Relaxed surfaces of In5F12 (Im-3)

Miller indices refer to the conventional cell with roughly a = 8.3 Å. A slab's termination, or an adsorbate's site, needn't be the most stable one. Unless it was free, the lattice is the bulk crystal's, which may come from another functional.

A (110) slab (48 F and 20 In atoms), relaxed in r2SCAN+rVV10 with the first 24 atoms held:
68
Lattice="8.3819 0 0 0 11.8538 0 0 0 26.1938" pbc="T T F"
F 2.246 1.303 11.436
F 6.135 1.303 11.436
F 1.944 7.23 11.436
F 6.437 7.23 11.436
F 2.349 4.338 11.722
F 6.033 4.338 11.722
F 1.842 10.265 11.722
F 6.54 10.265 11.722
F 0 0.286 13.025
F 4.191 6.213 13.025
In 2.095 0 13.097
In 6.286 0 13.097
In 2.095 5.927 13.097
In 6.286 5.927 13.097
F 0 5.641 13.169
F 4.191 11.568 13.169
F 2.349 1.588 14.472
F 6.033 1.588 14.472
F 1.842 7.515 14.472
F 6.54 7.515 14.472
F 2.246 4.624 14.758
F 6.135 4.624 14.758
F 1.944 10.551 14.758
F 6.437 10.551 14.758
F 3.555 5.786 6.752
In 5.832 0.056 7.035
F 8.024 11.697 7.113
In 1.275 5.829 7.203
F 1.707 1.98 8.492
F 6.556 1.812 8.556
In 4.274 5.979 8.626
F 5.682 7.437 8.729
F 2.069 10.272 8.742
F 2.679 7.354 8.772
F 6.161 10.36 8.816
F 5.796 4.683 8.96
F 2.596 4.762 9.041
In 0.379 0.074 9.106
F 8.367 8.622 9.906
F 4.179 2.841 10.095
In 2.086 2.965 10.196
In 6.276 2.959 10.185
In 2.094 8.89 10.19
In 6.278 8.898 10.189
F 8.362 3.359 10.342
F 4.183 8.846 10.565
F 4.183 8.934 15.63
F 8.362 2.568 15.852
In 2.086 2.961 15.998
In 6.276 2.968 16.009
In 2.094 8.891 16.004
In 6.279 8.882 16.005
F 4.179 3.086 16.099
F 8.367 9.159 16.288
In 0.379 5.853 17.089
F 2.597 1.163 17.152
F 5.796 1.243 17.233
F 6.162 7.421 17.378
F 2.679 10.426 17.423
F 2.068 7.509 17.452
F 5.683 10.343 17.465
F 6.555 4.115 17.637
In 4.275 11.801 17.568
F 1.706 3.945 17.702
In 1.275 0.098 18.99
F 8.023 6.083 19.081
In 5.83 5.871 19.158
F 3.555 0.143 19.442

A (110) slab (24 F and 10 In atoms), relaxed in r2SCAN+rVV10 with the first 13 atoms held:
34
Lattice="7.259 0 0 -2.4197 6.8438 0 0 0 26.4796" pbc="T T F"
F 4.78 1.753 11.508
In 3.629 0 11.794
In -1.21 3.422 11.794
In 2.42 3.422 11.794
F 0.059 5.091 12.08
F 0.059 2.34 13.097
F 2.653 6.008 13.097
F 2.653 1 13.383
F 4.78 4.009 13.383
F 2.186 3.587 14.685
In 1.21 1.711 14.758
In 3.629 5.133 14.758
F -2.186 6.679 14.83
F 4.128 5.23 7.185
In 1.165 1.658 8.617
In 3.698 5.342 9.067
F 6.727 0.363 9.538
F 2.897 3.493 9.47
F 1.961 5.894 10.14
F 0.208 2.981 10.403
F 4.986 4.708 10.605
F 2.233 1.025 10.726
F -0.318 2.501 15.886
F 2.583 6.239 16.177
F 4.655 4.148 16.262
F 2.336 1.146 16.371
F 0.306 5.023 17.208
In 3.593 0.032 17.52
In -1.125 3.406 17.581
F 4.827 1.653 17.857
F 0.177 2.264 18.648
F 5.368 4.721 18.912
F 2.594 0.188 19.248
In 0.328 0.139 19.757

A (100) slab (36 F and 15 In atoms), relaxed in r2SCAN+rVV10 with the first 17 atoms held:
51
Lattice="8.3819 0 0 0 8.3819 0 0 0 25.0705" pbc="T T F"
F 2.349 1.944 11.361
F 6.033 1.944 11.361
In 4.191 4.191 11.361
F 2.349 6.437 11.361
F 6.033 6.437 11.361
F 1.944 4.191 13.203
F 6.437 4.191 13.203
F 0 1.842 13.305
F 0 6.54 13.305
In 2.095 2.095 13.456
In 6.286 2.095 13.456
In 2.095 6.286 13.456
In 6.286 6.286 13.456
F 4.191 2.349 13.607
F 4.191 6.033 13.607
F 2.246 0 13.71
F 6.135 0 13.71
In -0.001 0 6.333
F 1.545 1.718 7.371
F 6.837 1.719 7.37
F 1.545 6.664 7.37
F 6.836 6.663 7.371
In 2.042 2.056 9.26
In 6.339 2.056 9.259
F 4.191 2.31 9.263
F 4.191 6.072 9.263
In 2.042 6.326 9.259
In 6.34 6.327 9.26
F 2.254 0 9.512
F 6.127 0 9.511
F 2.144 4.191 9.512
F 6.238 4.191 9.512
F 0 2.138 9.802
F 0 6.243 9.801
F 1.82 2.142 15.475
F 6.366 2.372 15.51
F 1.96 5.948 15.498
F 6.409 6.03 15.507
In 0.413 0.426 16
In 6.194 2.174 17.571
In 2.106 6.131 17.556
In 6.305 6.296 17.598
F 2.104 8.194 17.55
F 4.158 6.168 17.732
F 6.128 0.094 17.756
F 8.236 1.938 17.772
F 0.068 6.333 17.939
F 4.23 2.256 18.018
F 6.384 4.176 18.041
F 2.044 4.289 18.367
In 2.182 2.099 19.067

A (310) slab (48 F and 20 In atoms), relaxed in r2SCAN+rVV10 with the first 25 atoms held:
68
Lattice="8.3819 0 0 -4.191 13.253 0 0 0 25.0056" pbc="T T F"
F 4.191 9.054 10.596
F -2.349 11.313 10.923
F 2.349 11.313 10.923
F 1.944 4.398 10.986
F 6.437 4.398 10.986
F 0 13.19 11.441
In 2.095 0 11.729
In 6.286 0 11.729
F 0 0.063 12.016
F 2.349 1.94 12.534
F 6.033 1.94 12.534
F -1.944 8.855 12.471
F 1.944 8.855 12.471
F 4.191 4.199 12.861
In 2.095 3.976 13.054
In 6.286 3.976 13.054
In 4.191 10.602 13.054
F 0 3.753 13.246
F -1.842 6.012 13.573
F 1.842 6.012 13.573
F -1.944 12.35 13.636
F 1.944 12.35 13.636
F 4.191 7.889 14.091
In -2.095 7.952 14.379
In 2.095 7.952 14.379
F 1.062 1.156 6.63
In -0.383 8.528 7.036
In 7.077 1.539 7.305
F -1.783 6.689 7.511
F 3.978 1.537 7.922
F 2.465 4.048 7.877
In 2.029 1.971 8.169
F 6.054 3.674 8.407
F 1.717 9.1 8.472
F -1.898 9.467 8.458
F 0.199 2.631 8.745
F 0.266 5.615 8.917
In 6.509 5.528 9.161
F 4.325 5.752 9.24
In 2.286 5.485 9.322
F 1.892 0.646 9.786
F 6.308 0.993 9.923
In 4.669 2.587 9.944
F -1.759 7.203 10.341
F 2.085 7.167 10.4
In 2.046 9.267 10.444
In -2.069 9.269 10.458
F -0.01 9.609 10.583
F -0.012 8.252 14.344
F 2.489 9.97 14.907
F 2.318 3.348 14.955
F 5.957 3.41 14.967
F -2.389 9.927 15.172
F 4.288 12.043 15.34
F 0.013 11.495 15.621
In -2.018 11.91 15.653
In 2.101 11.938 15.73
F 6.075 0.732 15.86
F -1.899 7.197 16.22
F 1.815 7.175 16.197
F 0.212 1.672 16.596
In 6.801 2.569 16.678
F 2.507 0.205 16.812
F -0.55 4.339 16.905
In 2.311 2.626 17.176
In -0.093 6.509 17.599
F 2.404 11.439 17.579
F 5.288 2.688 17.906

A (210) slab (72 F and 30 In atoms), relaxed in r2SCAN+rVV10 with the first 39 atoms held:
102
Lattice="8.3819 0 0 0 18.7426 0 0 0 25.5855" pbc="T T F"
F 1.842 4.753 10.919
F 6.54 4.753 10.919
In 4.191 9.371 11.054
F 1.842 13.989 11.189
F 6.54 13.989 11.189
F 4.191 6.538 11.697
F 0 16.179 11.832
F 1.944 11.019 11.878
F 6.437 11.019 11.878
In 2.095 6.56 11.991
In 6.286 6.56 11.991
In 2.095 15.931 11.991
In 6.286 15.931 11.991
F 2.246 2.101 12.104
F 6.135 2.101 12.104
F 4.191 15.683 12.15
F 0 6.582 12.285
F 2.349 17.873 12.793
F 6.033 17.873 12.793
In 0 3.749 12.928
F 2.349 8.367 13.063
F 6.033 8.367 13.063
F 0 0.915 13.571
F 4.191 10.557 13.706
F 2.246 5.396 13.752
F 6.135 5.396 13.752
In 2.095 0.937 13.865
In 6.286 0.937 13.865
In 2.095 10.308 13.865
In 6.286 10.308 13.865
F 0 10.06 14.024
F 1.944 15.22 13.978
F 6.437 15.22 13.978
F 4.191 0.959 14.159
F 1.842 12.25 14.667
F 6.54 12.25 14.667
In 4.191 16.868 14.802
F 1.842 2.744 14.937
F 6.54 2.744 14.937
F 2.134 7.417 6.736
F 6.25 7.265 6.841
In 4.245 4.542 7.088
In 8.296 14.139 7.102
F 5.753 17.802 7.101
In 2.485 17.83 8.181
F 5.972 3.577 8.277
F 2.482 3.737 8.316
In 2.051 8.489 8.331
In 6.32 8.474 8.338
F 8.374 8.851 8.309
F 6.548 13.145 8.38
F 1.736 13.171 8.396
F 7.978 15.968 8.372
F 4.186 8.35 8.585
In 6.97 17.763 8.623
F 0.361 18.695 8.683
F 6.016 10.342 9.096
F 2.356 10.353 9.106
F 6.205 0.795 9.537
F 2.765 0.959 9.471
In 2.207 2.784 10.101
In 6.269 2.765 10.111
F 8.365 11.785 10.122
In 2.022 12.245 10.144
In 6.332 12.235 10.146
F 2.317 16.676 10.136
F 0.04 2.725 10.213
F 1.893 7.638 10.212
F 6.492 7.648 10.229
F 5.972 16.771 10.153
F 4.183 12.096 10.341
F 4.253 3.217 10.425
F 6.933 6.921 15.441
F 0.043 4.635 15.463
F 4.157 13.807 15.456
F 6.337 18.509 15.503
F 1.606 18.66 15.564
F 4.352 4.54 15.682
In 6.391 4.796 15.718
F 2.33 9.548 15.703
F 6.027 9.519 15.735
In 2.044 13.998 15.733
In 6.283 14.046 15.747
F 8.362 14.272 15.683
In 2.216 4.677 15.825
F 2.156 6.671 16.218
F 5.716 15.845 16.555
F 2.505 15.713 16.789
F 3.849 18.027 16.865
In 6.288 7.891 17.101
F 0.008 16.993 17.149
F 1.698 12.917 17.423
F 6.613 12.97 17.439
In 1.903 17.646 17.398
F 6.248 5.735 17.541
F 2.074 3.927 17.612
F 4.413 8.043 17.699
In 2.105 8.396 17.702
In 6.327 17.822 17.83
F 7.747 8.764 18.075
In 8.338 11.903 18.523
F 1.852 18.241 19.241
